Relaxed structures: Zr3Ag on amorphous HfO2

The learned potential PET-MAD made the oxide and the electrode by melting and quenching. DFT then relaxed the atoms toward forces of 0.1 eV/Å.

A periodic stack of oxide and electrode (Ag14Hf42O84Zr42), relaxed in r2SCAN:
182
Lattice="10.5 0 0 0 10.5 0 0 0 26.0578" pbc="T T T"
O 8.662 3.226 0.021
O 1.686 5.887 0.295
Hf 6.707 2.778 0.411
O 4.499 8.538 0.389
Hf 6.015 7.031 0.552
O 1.524 8.48 0.692
Hf 5.46 10.281 0.716
O 4.209 6.162 0.9
O 7 8.898 1.036
O 4.853 1.841 1.077
Hf 10.45 3.373 1.111
O 9.76 5.301 1.244
O 2.262 0.712 1.466
Hf 0.232 9.933 1.684
O 9.716 8.1 1.772
Hf 3.666 4.479 1.931
Hf 0.675 6.741 1.879
O 1.776 3.5 1.983
O 10.31 1.65 2.075
O 7.282 1.972 2.206
O 5.701 3.98 2.177
O 7.157 6.511 2.211
O 8.829 10.209 2.733
O 5.123 10.431 2.668
Hf 7.974 8.405 3.047
O 2.054 7.746 3.1
Hf 1.902 1.739 3.277
Hf 5.49 1.903 3.26
O 3.661 2.885 3.434
Hf 3.446 9.25 3.381
Hf 8.815 1.612 3.61
Hf 6.988 4.924 3.599
O 4.924 7.997 3.553
O 1.016 10.203 3.628
O 8.686 3.841 3.741
O 3.328 5.39 3.653
O 0.582 5.74 3.701
O 3.363 0.612 4.289
O 0.378 2.46 4.369
O 9.388 7.975 4.447
O 6.928 1.326 4.597
O 5.792 3.702 4.694
O 6.886 6.37 4.948
Hf 2.24 6.703 4.908
O 7.109 8.907 4.876
Hf 10.448 4.302 4.986
O 9.242 0.521 5.238
Hf 3.943 4.149 5.294
O 3.18 8.634 5.342
Hf 0.068 9.48 5.415
Hf 5.259 7.953 5.561
O 4.164 6.169 5.829
O 1.734 4.881 5.894
O 2.99 2.511 6.049
Hf 7.378 0.064 6.119
O 9.28 5.442 6.182
Hf 8.264 7.258 6.242
O 0.805 7.691 6.18
O 5.295 10.081 6.213
Hf 3.444 0.563 6.392
O 1.528 10.35 6.651
O 8.946 9.169 6.812
O 6.561 7.88 7.297
Ag 9.827 1.934 7.577
Zr 0.587 5.988 7.639
Zr 2.317 8.475 7.736
Zr 8.421 4.281 7.827
Zr 2.31 3.336 7.905
Ag 5.637 3.706 8.006
Zr 3.867 6.064 8.004
Zr 5.255 9.437 8.418
Ag 7.309 1.392 8.687
Zr 8.745 9.36 8.936
Zr 1.531 0.651 8.979
Zr 6.721 6.687 9.151
Zr 4.453 1.598 9.662
Ag 10.434 3.518 9.819
Zr 9.298 6.352 9.781
Zr 1.877 5.674 10.376
Zr 0.669 8.535 10.422
Zr 4.557 4.535 10.548
Zr 4.422 7.547 10.789
Zr 7.579 3.265 10.972
Zr 9.725 0.784 11.133
Zr 3.014 10.012 11.328
Zr 6.384 10.295 11.343
Zr 2.196 2.565 11.581
Zr 8.652 8.485 12.152
Zr 9.783 5.231 12.335
Zr 6.644 6.027 12.318
Zr 5.231 2.852 12.742
Zr 3.494 5.368 13.088
Ag 10.239 2.684 13.278
Zr 0.836 7.448 13.409
Zr 1.128 0.159 13.692
Zr 7.742 1.2 13.688
Zr 4.061 0.728 13.942
Zr 6.228 8.714 14.136
Zr 7.613 3.918 14.21
Zr 3.352 8.436 14.162
Zr 8.39 6.855 14.696
Zr 2.372 3.238 14.929
Ag 10.334 4.843 15.167
Zr 9.134 9.607 15.198
Zr 5.482 5.819 15.411
Ag 2.261 6.171 15.772
Zr 5.271 2.686 15.955
Zr 10.289 2.085 16.122
Ag 1.259 8.827 16.147
Ag 5.411 10.315 16.447
Zr 2.519 0.791 16.727
Ag 7.686 1.309 16.76
Ag 4.03 7.968 16.972
Zr 7.809 4.762 17.244
Zr 7.185 7.866 17.234
Ag 1.04 4.321 17.545
Ag 3.878 4.689 17.527
Zr 10.206 6.847 17.452
Ag 9.948 10.277 17.879
O 2.794 0.984 18.845
O 7.394 4.538 19.284
O 7.254 8.041 19.313
Hf 1.157 2.129 19.444
O 10.177 7.189 19.47
O 5.532 10.161 19.697
Hf 8.246 6.351 19.947
O 1.785 3.881 20.123
Hf 4.112 0.804 20.35
O 9.975 1.871 20.292
Hf 1.069 5.835 20.375
O 4.67 2.796 20.478
Hf 6.843 9.281 20.841
Hf 6.354 3.955 20.912
O 8.893 9.899 20.937
O 9.712 5.265 21.004
O 3.077 5.854 21.086
O 3.062 9.419 21.234
O 2.366 1.668 21.406
O 6.748 5.839 21.354
Hf 3.081 3.689 21.731
O 1.171 7.496 21.726
O 6.873 0.698 21.809
Hf 8.864 1.259 21.789
O 7.916 3.163 21.835
O 8.277 7.699 21.813
O 5.415 8.027 21.891
Hf 3.346 7.6 22.079
Hf 10.073 8.665 22.135
O 4.477 0.726 22.519
O 4.961 4.412 22.473
O 1.211 4.553 22.566
Hf 9.518 4.333 22.712
O 0.459 10.483 22.663
Hf 2.627 0.035 22.9
O 10.047 2.47 23.117
Hf 6.812 7.037 23.112
O 7.93 5.292 23.618
Hf 6.116 0.747 23.733
O 3.083 3.174 23.747
O 8.542 0.504 23.8
O 2.901 8.603 23.828
O 9.641 8.482 24.031
O 6.668 9.171 23.951
O 3.063 5.981 24.103
Hf 10.456 1.06 24.441
Hf 4.854 4.525 24.442
O 5.934 2.721 24.507
O 5.43 6.56 24.528
Hf 1.719 4.565 24.557
O 10.227 5.001 24.581
O 1.891 0.589 24.7
O 4.405 0.437 25.08
Hf 8.261 9.32 25.218
O 7.803 7.217 25.421
O 0.955 2.728 25.567
Hf 8.522 5.344 25.598
Hf 2.928 7.498 25.647
O 6.973 0.691 25.775
Hf 3.065 1.752 25.9
O 3.514 3.814 25.97
O 6.522 4.823 25.96
O 9.814 10.481 26.044

A periodic stack of oxide and electrode (Ag14Hf42O84Zr42), relaxed in r2SCAN:
182
Lattice="10.5 0 0 0 10.5 0 0 0 25.6165" pbc="T T T"
O 5.567 3.549 0.025
O 0.87 8.767 0.009
Hf 1.368 0.194 0.127
O 7.47 8.909 0.245
O 9.54 0.308 0.3
Hf 7.886 3.654 0.47
Hf 4.854 5.559 0.548
O 3.175 7.172 0.583
O 7.054 5.427 0.717
O 9.477 7.417 0.826
O 5.691 1.118 1.104
Hf 3.91 2.675 1.099
O 9.825 3.156 1.212
Hf 1.095 7.104 1.158
O 5.54 7.148 1.636
Hf 7.628 7.224 1.565
O 2.652 9.751 1.657
O 1.967 3.178 1.776
Hf 4.339 8.729 1.937
O 0.883 0.726 2.089
Hf 9.495 1.35 2.124
O 4.384 4.542 2.189
O 7.622 2.815 2.353
O 0.86 5.639 2.604
O 7.981 0.299 2.907
O 0.584 8.193 2.898
Hf 6.197 1.369 3.085
O 4.306 2.222 3.091
O 7.426 8.24 3.248
O 5.198 10.01 3.216
O 8.182 5.772 3.265
Hf 1.615 9.812 3.447
Hf 1.158 3.779 3.599
O 3.398 8.228 3.744
O 9.902 2.526 3.775
Hf 4.542 4.074 4.141
Hf 10.354 6.711 4.207
Hf 8.363 3.886 4.266
O 10.246 10.43 4.274
O 6.338 3.157 4.528
O 5.153 5.989 4.522
O 2.687 4.778 4.558
Hf 8.203 9.636 4.612
O 10.233 4.756 4.755
Hf 7.019 6.785 4.848
O 1.521 2.311 5.049
O 2.771 10.449 5.046
O 6.473 0.609 5.054
O 8.964 7.784 5.15
Hf 4.727 9.665 5.232
Hf 3.166 6.73 5.252
O 1.294 7.226 5.373
O 6.564 8.689 5.59
Hf 10.108 1.431 5.671
O 8.378 2.434 5.848
O 7.76 5.13 5.763
O 4.198 2.972 6.03
Hf 6.134 2.131 6.443
O 4.116 8.11 6.385
Hf 2.787 1.528 6.486
O 8.985 10.264 6.529
O 4.661 0.501 6.85
O 0.862 1.101 7.273
Zr 7.43 8.624 7.59
Zr 7.855 5.614 7.732
Zr 3.21 4.333 7.803
Ag 0.412 5.342 7.938
Zr 4.635 6.831 8.085
Ag 8.217 1.951 8.533
Zr 10.17 10.14 8.468
Ag 6.005 3.989 8.685
Ag 1.795 7.87 8.833
Zr 1.008 2.579 8.942
Zr 5.146 10.05 8.941
Ag 9.532 7.453 9.213
Ag 3.93 2.161 9.509
Ag 9.045 4.309 10.032
Zr 6.328 7.296 10.223
Ag 2.411 10.463 10.242
Zr 1.34 5.447 10.611
Zr 7.834 9.797 10.56
Zr 6.532 2.077 10.731
Zr 4.42 4.859 10.903
Zr 9.824 1.528 11.142
Zr 3.395 7.722 11.269
Zr 0.326 9.147 11.549
Zr 8.839 6.807 11.869
Zr 2.239 2.486 11.954
Zr 5.13 10.152 12.119
Zr 7.11 4.428 12.459
Zr 10.133 4.145 12.895
Zr 5.794 7.013 13.231
Zr 4.839 2.542 13.333
Zr 3.107 5.066 13.476
Zr 0.806 6.901 13.504
Zr 8.105 9.192 13.534
Zr 7.535 1.62 13.617
Zr 2.352 10.336 13.62
Zr 0.041 1.543 14.198
Zr 3.356 7.843 14.674
Zr 8.58 6.304 14.903
Zr 5.389 10.174 15.124
Ag 0.91 4.315 15.425
Zr 2.805 2.057 15.465
Zr 6.022 4.396 15.469
Zr 0.179 9.223 15.461
Ag 8.746 3.391 15.731
Ag 8.262 0.495 16.195
Ag 5.839 7.316 16.264
Zr 3.397 5.078 16.828
Zr 0.829 6.986 16.825
Zr 2.844 9.631 17.154
Zr 0.586 1.411 17.388
Zr 4.941 2.096 17.391
Zr 8.384 8.354 17.424
Ag 7.82 5.541 17.561
Ag 5.675 9.86 17.991
Zr 10.467 4.351 18.192
Zr 8.031 2.277 18.438
O 1.994 7.913 18.453
O 1.565 0.118 18.795
O 3.616 5.411 18.84
O 1.163 2.69 19.287
Hf 0.462 9.007 19.345
O 4.249 2.456 19.383
O 8.842 8.643 19.469
Hf 1.853 6.146 19.662
O 6.599 3.413 19.844
O 9.265 3.583 19.799
Hf 5.42 5.33 19.758
Hf 2.664 1.391 19.928
O 7.991 0.988 20.009
O 5.222 7.327 19.962
Hf 5.859 1.386 20.318
Hf 9.025 6.626 20.281
O 0.474 7.376 20.745
Hf 4.544 8.914 20.822
O 7.273 5.624 20.862
O 2.499 9.089 20.919
O 6.267 9.951 20.952
Hf 0.575 3.567 21.204
O 2.197 4.859 21.195
O 10.344 9.876 21.192
Hf 8.253 9.783 21.285
O 4.092 0.709 21.369
Hf 7.941 3.663 21.393
O 4.79 5.34 21.692
O 7.933 7.837 21.679
O 1.845 1.918 21.767
O 9.6 5.147 21.817
O 6.726 2.12 22.041
O 9.508 2.456 22.224
Hf 1.131 8.84 22.459
Hf 6.524 6.524 22.664
O 5.142 8.219 22.706
Hf 3.095 5.086 23.014
O 6.978 4.452 23.131
O 2.446 7.076 23.138
Hf 3.221 1.233 23.184
O 3.966 3.151 23.151
O 1.162 4.339 23.391
O 10.272 7.695 23.439
O 8.159 10.217 23.466
Hf 5.867 2.878 23.683
O 2.703 9.753 23.673
O 5.196 0.9 23.836
Hf 9.791 5.722 23.752
O 0.201 10.265 23.768
Hf 9.43 1.45 23.925
O 8.007 6.685 24.031
O 4.855 6.19 24.199
Hf 3.819 8.069 24.257
O 9.277 3.948 24.624
O 0.742 1.972 24.716
O 7.542 1.959 24.859
Hf 9.346 8.853 24.878
Hf 6.4 0.032 25.186
O 3.063 1.389 25.388
O 3.09 4.366 25.394
O 0.585 5.752 25.409
Hf 1.032 3.791 25.561
O 4.847 9.261 25.569

A periodic stack of oxide and electrode (Ag14Hf42O84Zr42), relaxed in r2SCAN:
182
Lattice="10.5 0 0 0 10.5 0 0 0 25.8143" pbc="T T T"
Hf 3.137 9.336 0.044
Hf 5.674 1.867 0.153
Hf 8.215 4.391 0.305
Hf 8.225 9.526 0.33
Hf 5.553 6.766 0.549
O 9.812 8.155 0.514
O 1.714 0.283 0.675
O 4.325 0.461 0.934
O 1.559 5.276 0.921
O 1.836 8.082 1.193
O 6.966 0.687 1.268
O 4.93 3.385 1.263
O 6.753 8.511 1.268
O 9.61 5.379 1.484
O 3.972 5.897 1.62
O 4.266 8.474 1.584
O 0.055 2.14 1.825
O 2.571 3.081 1.82
O 7.926 3.136 1.78
O 6.906 5.719 1.755
O 9.333 10.207 1.98
Hf 0.655 4.059 2.291
Hf 0.133 8.59 2.4
Hf 5.61 9.916 2.408
Hf 2.405 1.078 2.502
Hf 8.505 1.442 2.695
Hf 4.079 4.197 3.005
Hf 8.384 5.793 3.104
Hf 3.394 7.363 3.063
O 1.249 7.081 3.339
O 1.223 10.041 3.33
O 4.018 0.383 3.48
O 9.113 7.59 3.518
O 7.128 0.203 3.713
O 9.746 4.335 3.719
O 2.08 4.593 3.778
O 4.986 8.591 3.949
O 4.548 5.902 4.041
O 1.667 1.948 4.186
O 9.358 1.575 4.591
O 4.204 3.091 4.613
O 7.127 2.858 4.806
O 8.038 5.689 5.133
Hf 1.427 6.155 5.136
O 2.928 7.546 5.11
Hf 0.718 0.372 5.25
Hf 4.283 9.87 5.393
Hf 8.85 3.628 5.479
O 9.595 9.635 5.483
Hf 7.788 0.355 5.667
Hf 2.292 3.218 5.735
Hf 8.739 7.659 5.741
O 2.449 10.189 5.922
O 5.672 0.704 6.029
O 0.474 4.351 5.999
O 7.183 8.94 5.992
Hf 4.459 6.471 6.13
Hf 5.617 2.815 6.214
O 2.865 5.22 6.292
O 0.05 6.938 6.293
O 5.613 4.835 6.392
O 1.008 1.816 6.673
O 4.598 8.477 6.898
O 3.692 2.603 7.064
Zr 7.171 5.444 7.65
Zr 10.361 5.288 7.806
Zr 6.505 8.332 7.945
Ag 8.049 2.572 8.014
Zr 0.311 2.003 8.557
Ag 8.922 10.394 8.591
Ag 9.179 7.634 8.92
Zr 3.672 8.825 8.87
Zr 3.49 2.656 9.098
Ag 1.499 7.018 9.417
Zr 6.173 0.515 9.45
Zr 4.197 5.793 9.82
Zr 6.155 3.465 10.236
Ag 1.448 4.362 10.167
Ag 9.01 4.622 10.164
Zr 0.788 9.513 10.475
Zr 6.889 6.669 10.563
Zr 8.84 1.999 10.945
Zr 3.666 0.55 11.182
Zr 8.079 9.386 11.214
Zr 1.25 1.723 11.69
Zr 9.781 6.863 11.736
Zr 4.969 8.736 11.706
Zr 3.909 3.462 12.292
Zr 2.261 7.048 12.272
Zr 6.494 1.236 12.5
Ag 5.087 5.949 12.748
Zr 0.869 4.397 12.923
Zr 7.452 4.219 13.061
Zr 9.811 9.304 13.513
Zr 2.114 9.811 13.624
Zr 9.654 1.983 13.737
Zr 7.172 7.78 13.722
Ag 4.638 0.195 14.398
Ag 4.216 7.899 14.583
Zr 2.327 2.09 14.658
Zr 9.305 5.766 14.787
Zr 3.323 5.058 14.918
Ag 5.455 2.919 15.066
Zr 7.503 0.079 15.194
Zr 1.264 7.425 15.198
Zr 8.365 3.065 15.962
Ag 0.693 3.942 16.043
Zr 6.513 5.718 15.952
Zr 0.095 0.353 16.166
Zr 8.916 8.238 16.4
Ag 5.952 8.624 16.788
Zr 2.917 9.613 16.851
Ag 5.33 0.841 17.146
Ag 3.912 6.71 17.191
Zr 3.436 3.068 17.427
Zr 8.759 5.446 18.008
Zr 1.31 5.953 17.959
Zr 8.202 0.684 18.116
Zr 6.25 3.511 18.241
Zr 0.261 2.63 18.541
Hf 0.406 9.49 18.832
O 10.373 7.408 18.927
O 2.575 9.473 19.087
O 2.268 3.004 19.313
O 7.193 1.904 19.553
Hf 4.487 8.557 19.608
O 8.914 9.775 19.563
Hf 2.917 1.01 19.695
O 0.744 0.803 19.836
O 1.821 5.604 20.04
O 4.428 6.552 20.043
O 8.251 5.743 20.088
O 6.463 8.235 20.073
O 4.672 0.071 20.201
O 6.134 4.205 20.236
Hf 3.624 4.471 20.302
O 9.761 2.707 20.367
Hf 5.697 1.7 20.825
Hf 0.092 6.55 20.754
Hf 6.237 6.235 20.903
Hf 8.278 3.883 21.097
Hf 7.956 9.194 21.156
O 1.148 8.099 21.447
O 3.894 2.477 21.454
O 2.219 0.498 21.709
Hf 0.165 1.43 21.753
O 9.997 5.016 21.939
O 9.057 7.687 21.872
O 6.581 0.045 22.021
O 4.029 8.714 22.014
O 4.732 5.081 22.133
O 9.093 0.186 22.191
O 6.749 2.707 22.321
O 1.421 3.011 22.368
O 7.376 5.241 22.536
O 6.444 7.646 22.511
Hf 2.234 9.176 22.65
O 9.298 2.699 22.889
Hf 2.847 1.833 23.295
Hf 7.833 1.286 23.43
Hf 5.471 9.254 23.423
Hf 0.298 4.213 23.619
Hf 8.163 6.917 23.557
O 0.952 0.743 23.744
Hf 5.774 4.405 23.657
O 3.575 10.408 24.004
O 1.841 5.364 24.316
O 7.736 8.713 24.347
O 4.392 2.844 24.376
O 6.226 0.475 24.494
O 9.79 6.044 24.453
O 1.88 8.279 24.469
O 1.874 2.794 24.937
O 7.059 3.07 24.912
O 4.614 5.399 25.034
O 7.037 5.851 25.006
O 4.805 8.223 24.994
O 8.995 0.71 25.123
O 9.89 3.457 25.337
Hf 0.872 6.826 25.548
Hf 0.315 1.511 25.576
Hf 3.102 4.276 25.773
